Relaxed structures from a DFT study of an O vacancy near the interface of amorphous Al2O3 on amorphous InGaZnO4

They can include metastable forms and reference structures, such as a clean host or a free molecule. Learned potentials proposed many of the starting structures, and made any amorphous part.

A periodic cell (Al104Ga40In40O315Zn40, charge +1, net moment 1 μB), relaxed in HSE06:
539
Lattice="11 11 0 -11 11 0 0 0 25.6374" pbc="T T T"
O -3.425 9.459 0.227
O 7.576 9.465 0.225
O 0.262 9.901 0.221
O 0.25 20.905 0.242
Ga -2.704 3.736 0.315
Ga -2.697 14.736 0.293
In 2.584 3.944 0.524
In 2.583 14.942 0.476
O 5.694 7.199 0.632
Zn 6.879 11.219 0.64
O -5.309 7.198 0.658
Zn -4.082 11.222 0.67
Zn 3.549 11.54 0.658
Zn -7.463 11.555 0.679
In -1.591 9.067 1.042
O -2.018 5.311 1.081
In -0.049 6.125 1.141
In -7.43 7.499 1.085
In 3.577 7.522 1.065
O 1.389 7.701 1.114
Ga -5.307 16.321 1.061
O -2.013 16.311 1.054
Ga 5.686 16.303 1.062
In -0.047 17.123 1.124
O 1.39 18.706 1.114
In -1.606 20.067 1.067
O -5.154 14.222 1.178
O 5.854 14.218 1.173
O 3.842 5.395 1.302
O 3.834 16.386 1.286
O -1.933 2.667 1.635
Zn -0.025 2.878 1.638
O 3.334 9.798 1.565
O 3.066 13.208 1.623
O -1.931 13.674 1.621
Zn -0.017 13.878 1.61
O -7.7 9.897 1.704
O 0.381 11.949 1.715
O -7.944 13.188 1.695
O 0.38 0.945 1.754
Zn -9.567 9.622 1.826
Zn 1.459 9.641 1.813
O 0.915 4.466 2.199
O 0.914 15.469 2.168
O 5.769 11.29 2.283
O -5.168 11.29 2.361
O -1.329 7.525 2.511
O 8.81 10.522 2.549
O -2.204 10.561 2.476
O -1.344 18.505 2.516
Ga -5.185 13.112 2.571
Ga 5.814 13.092 2.564
O -4.603 16.588 2.844
O -4.63 5.566 2.854
Zn -2.561 5.792 2.927
Zn -2.552 16.759 2.908
O -6.736 7.718 3.085
O 4.323 7.713 3.071
Ga -0.636 11.284 3.078
Ga 10.369 11.282 3.122
In 4.292 9.895 3.434
Ga 2.863 13.015 3.421
Zn -2.148 2.829 3.548
O 0.409 9.72 3.48
Ga -8.129 13.014 3.494
Zn -2.134 13.851 3.527
O 0.408 20.697 3.507
In -6.76 9.89 3.555
O 1.083 6.71 3.739
O 1.094 17.707 3.707
O 7.152 13.02 3.838
Ga -0.241 7.97 3.942
O -3.841 13.064 3.856
O -6.38 13.684 3.896
O 4.617 13.655 3.885
Ga 1.367 15.857 3.946
Ga 1.335 4.87 3.986
Zn -5.998 15.716 3.973
Zn 5 15.655 3.968
Ga -0.26 18.926 3.952
In -3.631 10.886 4.125
O 2.916 11.344 4.112
In 7.441 10.913 4.229
O -1.703 4.537 4.255
Zn 2.916 7.119 4.271
In -5.002 7.317 4.274
In 6.076 7.379 4.261
O 1.653 13.992 4.342
O -1.703 15.55 4.257
Zn 2.893 18.108 4.317
O 1.644 3.003 4.382
O -4.99 9.374 4.443
O 6.043 9.434 4.4
O -0.906 1.419 4.539
O -8.04 11.438 4.459
O -0.882 12.452 4.478
O 3.208 5.176 4.569
O 3.222 16.169 4.564
O -3.111 6.906 4.971
Zn 1.615 10.184 5.016
O 2.975 8.841 5.117
Zn -9.459 10.107 5.058
O -3.097 17.924 5.071
O -8.007 8.848 5.17
Ga -5.177 13.434 5.44
O -2.242 10.078 5.475
Ga 5.734 13.398 5.518
O -4.778 15.245 5.483
O 6.169 15.216 5.532
O 8.742 10.055 5.637
Zn 0.167 2.842 5.683
O -0.38 8.108 5.735
Zn 0.141 13.937 5.659
O -0.358 19.058 5.743
O 0.838 4.868 5.924
In -2.755 5.027 5.935
O -4.497 11.827 5.938
O 0.859 15.871 5.857
O 6.674 11.929 6.038
In -2.764 15.994 5.961
O -5.956 6.841 6.119
O 5.065 6.919 6.068
In 2.78 4.066 6.378
In 2.796 15.029 6.363
In -2.358 8.236 6.528
In -1.228 11.533 6.484
O 4.149 13.325 6.574
O -6.723 13.427 6.638
Zn 0.277 6.54 6.716
O -10.217 10.649 6.743
O 0.818 10.737 6.711
In 9.785 11.454 6.679
Zn -8.065 11.918 6.739
Zn 0.258 17.47 6.705
In -2.305 19.201 6.679
In 3.879 8.352 6.922
In -7.12 8.298 6.975
O -1.274 13.597 7.026
O -1.154 2.526 7.122
Zn 2.753 11.937 7.102
O 1.659 2.424 7.195
O 1.499 13.529 7.18
O 4.181 10.426 7.305
Zn -5.362 5.37 7.356
O -1.625 6.327 7.35
Zn -5.308 16.63 7.369
O -1.618 17.196 7.372
O -6.944 10.467 7.518
O 1.728 7.705 7.602
O 1.781 18.587 7.567
In -4.668 10.81 7.702
O -3.522 4.397 7.76
O -3.965 8.805 7.751
O 7.033 8.805 7.846
In 6.436 10.831 7.751
O -3.656 15.387 7.818
O 4.026 4.717 7.9
Ga 0.818 9.315 7.912
Ga 0.794 20.175 7.856
O 3.987 15.494 8.01
O -2.58 11.409 8.137
O 8.486 11.409 8.381
Ga -6.243 14.085 8.372
In -2.877 13.532 8.526
In 8.098 13.55 8.535
Ga 4.402 13.711 8.545
O -0.899 19.816 8.472
O -0.863 9.074 8.664
O -4.915 12.874 8.696
O 6.077 12.904 8.662
In 0.295 2.939 8.784
In 0.251 14.018 8.805
Zn -2.421 5.508 8.988
O -6.739 8.231 9.039
O 4.202 8.343 9.022
Zn -2.474 16.473 9.034
O 3.322 12.18 9.111
Ga 3.889 10.241 9.191
O -5.034 6.053 9.255
O 5.924 6.147 9.301
O 1.979 9.779 9.341
O -9.122 9.561 9.371
Ga -7.133 10.007 9.435
O 0.036 1.011 9.531
O -0.045 12.091 9.528
Zn 2.166 18.429 9.537
O -1.508 3.803 9.624
Zn 2.264 7.615 9.562
In -4.624 8.084 9.602
O -1.556 14.776 9.643
In 6.299 8.179 9.696
O -5.244 10.323 9.814
O 5.676 10.417 9.843
O 1.655 3.933 9.957
In -1.629 10.901 9.971
O 1.659 14.893 10.022
Zn 1.656 11.518 10.135
Ga -1.044 18.895 10.084
O -2.662 7.063 10.212
Ga -0.998 7.916 10.159
Zn -9.332 11.279 10.153
O -6.518 14.468 10.222
O -2.693 18.038 10.231
Ga 4.704 16.272 10.329
Ga 4.694 5.346 10.387
O 0.495 6.93 10.391
In 9.391 11.18 10.413
O 4.512 14.412 10.376
O 0.423 17.858 10.394
Zn -4.838 12.183 10.579
Zn 6.05 12.339 10.572
O -2.901 12.478 10.59
O 7.991 12.696 10.672
O 3.222 17.397 10.743
O 3.207 6.45 10.775
Ga 2.853 3.054 11.097
Ga 2.859 14.021 11.199
O -1.25 9.372 11.323
O -1.245 20.347 11.276
In 1.206 5.351 11.604
O -8.81 12.417 11.568
In 1.147 16.29 11.621
In -1.809 3.04 11.698
O 2.168 12.413 11.715
O -7.589 9.373 11.77
In -1.811 13.81 11.763
O 3.384 9.36 11.873
O -5.563 5.908 12
O 5.433 5.931 12.04
Zn -3.491 6.347 11.983
Ga -6.753 7.482 11.953
Ga 4.214 7.535 12.006
O -5.097 8.456 11.994
O 5.894 8.482 11.966
Zn -3.439 17.258 11.975
O -5.761 12.217 12.236
O -0.006 3.691 12.277
O 5.234 12.226 12.28
O -0.061 14.656 12.289
O -2.872 4.624 12.442
Zn -5.973 10.314 12.429
Zn 4.998 10.338 12.407
O -2.89 15.499 12.396
O -0.877 1.036 12.527
O 2.874 4.242 12.455
O 2.828 15.26 12.525
O -0.871 12.063 12.811
Ga 0.936 1.285 12.937
Ga -1.203 8.96 13.128
Ga 0.951 12.264 13.076
Ga -1.195 19.894 13.08
O -2.698 7.779 13.236
O -2.702 18.75 13.209
Ga -8.699 9.105 13.284
Zn 4.35 4.889 13.445
O 0.543 8.286 13.439
Ga 2.285 9.119 13.357
Zn 4.363 15.872 13.431
O 0.556 19.271 13.409
O 3.255 7.344 13.53
O 3.282 18.393 13.486
O 0.629 5.621 13.641
O 0.554 16.611 13.646
Ga -5.065 13.029 13.697
Ga 5.969 13.031 13.714
Ga -4.31 8.443 13.8
Ga 6.691 8.434 13.776
O -9.461 10.766 13.818
O -3.215 13.17 13.771
O 7.829 13.202 13.775
O 1.55 10.754 13.94
O -5.126 14.832 14.026
O 5.897 14.833 14.014
Al 0.084 4.013 14.087
Al -3.244 4.091 14.079
O -4.756 10.196 14.089
O 6.263 10.187 14.078
Al -3.245 15.047 14.063
Al 0.062 14.986 14.08
O 0.942 2.462 14.299
O 1.02 13.526 14.354
O 9.511 9.958 14.541
O -1.509 9.941 14.629
Al 0.643 17.981 14.647
Al 0.658 6.987 14.661
In 9.312 12.066 14.749
O -1.557 3.858 14.839
In -1.691 12.068 14.809
O -1.563 14.789 14.853
O -3.522 16.576 15.033
O -3.543 5.598 15.062
O -7.911 9.249 15.078
O 3.12 9.224 15.124
O -5.261 7.623 15.245
O 5.743 7.597 15.219
O 4.132 5.687 15.349
Al -7.357 7.525 15.318
Al 3.646 7.5 15.339
O 4.133 16.712 15.329
O -5.687 12.452 15.378
O 5.35 12.456 15.397
O -0.789 7.234 15.619
Al -9.086 10.457 15.582
O -0.805 18.258 15.594
Al 1.966 10.438 15.682
Al -4.818 10.94 15.691
Al 6.199 10.924 15.684
O 1.982 17.778 15.722
O 3.071 3.389 15.811
Al -5.177 5.713 15.85
O 1.981 6.768 15.762
O 3.089 14.414 15.847
Al -5.161 16.682 15.818
O 0.684 4.253 16.025
Al -1.18 19.996 16.027
Al 1.395 2.508 16.055
Al 2.457 5.039 16.084
Al -2.354 6.495 16.065
Al -1.155 8.97 16.082
Al 1.423 13.531 16.098
O 0.676 15.274 16.09
Al 2.461 16.059 16.086
Al -2.364 17.499 16.058
O -3.181 11.329 16.232
O 7.848 11.304 16.212
O 8.183 8.266 16.336
O -8.772 11.987 16.292
O 2.261 12.007 16.326
O 0.457 20.688 16.347
O -0.495 1.876 16.405
O -2.803 8.246 16.381
O 0.481 9.66 16.387
Al -6.403 13.765 16.413
Al 4.608 13.765 16.426
O -0.46 12.877 16.478
Al -1.202 3.565 16.656
Al -1.171 14.576 16.673
O 5.534 9.744 16.795
O -5.466 9.757 16.811
O -5.248 15.101 16.779
O 5.746 15.116 16.782
Al 6.513 8.213 16.929
Al -4.48 8.227 16.951
O -2.072 5.144 17.203
O 8.069 13.813 17.233
O -2.06 16.15 17.193
O -7.051 7.678 17.285
O 3.968 7.653 17.297
O -2.916 13.816 17.253
O -4.352 6.4 17.384
O -4.322 17.388 17.35
Al -3.72 4.33 17.628
Al -3.709 15.33 17.621
O -8.27 10.175 17.711
O 2.733 10.16 17.697
Al 4.192 9.303 17.846
Al -3.1 12.162 17.788
Al 7.909 12.152 17.764
O 2.512 5.198 17.854
Al -6.814 9.319 17.854
O -6.715 12.936 17.924
O 4.304 12.941 17.938
O 2.52 16.229 17.855
O 1.524 2.575 18.041
Al 0.991 9.582 18.097
Al -8.371 12.047 18.135
O 1.546 13.59 18.067
Al 0.985 20.595 18.062
Al 2.642 12.061 18.154
Al 2.73 6.866 18.329
Al 2.731 17.889 18.337
O -0.678 3.51 18.481
O -0.671 14.523 18.501
O 1.371 18.961 18.55
Al 1.154 4.299 18.65
O 1.376 7.942 18.568
O -0.808 9.094 18.564
O 6.495 11.536 18.637
Al -0.108 12.795 18.636
Al 1.156 15.316 18.637
O -0.806 20.105 18.553
Al -0.108 1.796 18.671
O -4.26 8.503 18.728
O 6.733 8.488 18.708
O -4.518 11.549 18.655
O -10.135 11.21 18.834
O 0.876 11.21 18.831
O -1.671 11.815 18.755
O 9.331 11.825 18.751
O 0.12 5.742 18.897
O 0.124 16.758 18.899
Al -3.792 17.781 19.147
Al -1.544 5.049 19.21
Al -3.795 6.789 19.157
Al -1.536 16.059 19.209
O -3.535 4.746 19.336
O -2.055 6.833 19.328
Al -0.304 7.436 19.277
O -3.533 15.754 19.329
O -2.054 17.842 19.32
Al -0.302 18.451 19.272
Al -5.891 12.521 19.471
Al 5.129 12.511 19.471
O 4.551 9.347 19.628
O -6.449 9.355 19.638
Al 9.491 10.31 19.649
Al -1.52 10.305 19.654
Al -4.623 9.977 19.798
Al 6.384 9.966 19.784
O 3.463 6.731 19.939
O -7.666 11.898 19.886
O 3.346 11.887 19.885
O 3.463 17.751 19.945
O 1.882 4.238 20.348
O 5.951 6.389 20.349
O 1.883 15.253 20.341
O -5.045 6.396 20.364
O 0.455 12.92 20.444
O 0.457 1.922 20.453
O -3.009 10.184 20.509
O 8 10.166 20.492
O -5.024 13.814 20.455
O 5.99 13.808 20.455
Al -6.153 7.774 20.745
Al 4.847 7.766 20.732
Al -10.022 11.201 20.722
Al 0.969 11.203 20.718
O 2.062 9.759 20.845
Al -4.848 15.63 20.792
Al 6.156 15.629 20.794
O -1.226 4.702 20.939
O -8.928 9.765 20.862
Al -7.243 10.486 20.946
Al 3.752 10.47 20.935
O -5.438 11.366 20.884
O 5.579 11.356 20.871
O -1.235 15.719 20.939
O 0.104 7.476 21.003
O 0.11 18.487 21
Al 2.951 5.476 21.059
O -0.559 10.373 21.083
Al 2.952 16.485 21.056
O -0.557 21.382 21.085
O 6.202 8.787 21.445
Al 1.302 3.002 21.488
O -4.804 8.799 21.46
Al 1.304 14.007 21.467
O 4.377 15.581 21.642
O 4.372 4.575 21.654
Al 0.054 5.782 21.805
Al 1.659 8.172 21.766
Al -4.412 12.674 21.815
Al 6.605 12.668 21.811
Al 0.056 16.788 21.801
Al 1.665 19.176 21.772
O -7.387 8.239 22.015
O 3.613 8.239 21.997
O 1.821 6.28 22.148
Al -3.41 9.629 22.134
Al 7.595 9.621 22.12
O 1.823 17.287 22.149
O -2.747 13.349 22.241
O -3.812 4.857 22.308
O 8.267 13.35 22.25
O -3.813 15.857 22.303
Al -2.123 4.204 22.395
Al -2.127 15.2 22.385
O -10.004 11.475 22.536
O 0.995 11.468 22.529
O -8.314 13.458 22.519
O 2.689 13.458 22.499
O 0.434 3.975 22.643
O 0.435 14.979 22.623
O 3.861 10.935 22.739
O -7.136 10.94 22.762
Al -0.394 10.238 22.866
Al -6.863 14.37 22.932
Al 4.145 14.365 22.908
Al -0.394 21.245 22.87
O -1.946 9.076 22.985
O 9.058 9.078 22.982
O -4.007 11.117 23.008
O 6.995 11.107 22.992
O -1.221 5.938 23.077
O -5.399 13.395 23.136
O 5.611 13.395 23.119
O -1.208 16.943 23.084
O 0.762 8.854 23.268
Al -8.538 11.851 23.315
Al 2.464 11.852 23.297
O 0.766 19.861 23.277
O -5.963 6.464 23.627
O 5.039 6.456 23.604
Al -6.85 7.928 23.643
Al 4.148 7.918 23.626
Al -4.42 5.76 23.714
Al -5.648 10.847 23.733
Al 5.35 10.84 23.703
Al -4.417 16.76 23.71
Al -1.721 7.461 23.753
Al -1.715 18.465 23.755
Al -2.311 12.715 23.853
Al 8.702 12.726 23.866
O -1.684 3.539 24.209
O -3.415 7.161 24.196
O -5.629 9.142 24.246
O 5.367 9.137 24.228
O -1.015 11.527 24.17
O 9.992 11.53 24.182
O -1.69 14.538 24.19
O -3.412 18.163 24.187
Al 0.104 3.91 24.336
Al 0.097 14.922 24.314
O -6.949 14.462 24.703
O 4.066 14.477 24.674
O 2.832 8.047 24.758
O 2.845 19.088 24.79
Al 1.044 8.389 25.001
O -8.867 11.523 24.974
O 2.137 11.53 24.954
Al -5.285 13.646 25.027
Al 5.716 13.646 25.013
Al 1.041 19.402 25.009
O -4.308 4.613 25.104
O -4.315 15.61 25.101
O 1.007 5.108 25.23
O -0.73 7.652 25.216
Al -4.448 8.214 25.191
Al 6.556 8.222 25.175
O -5.806 11.808 25.236
O 5.188 11.813 25.192
O -3.498 12.957 25.175
O 7.502 12.956 25.174
O 1.006 16.12 25.204
O -0.733 18.664 25.226
O 0.564 13.562 25.326
O 0.568 2.555 25.357
Al 0.424 0.733 25.509
Al 0.429 11.734 25.482
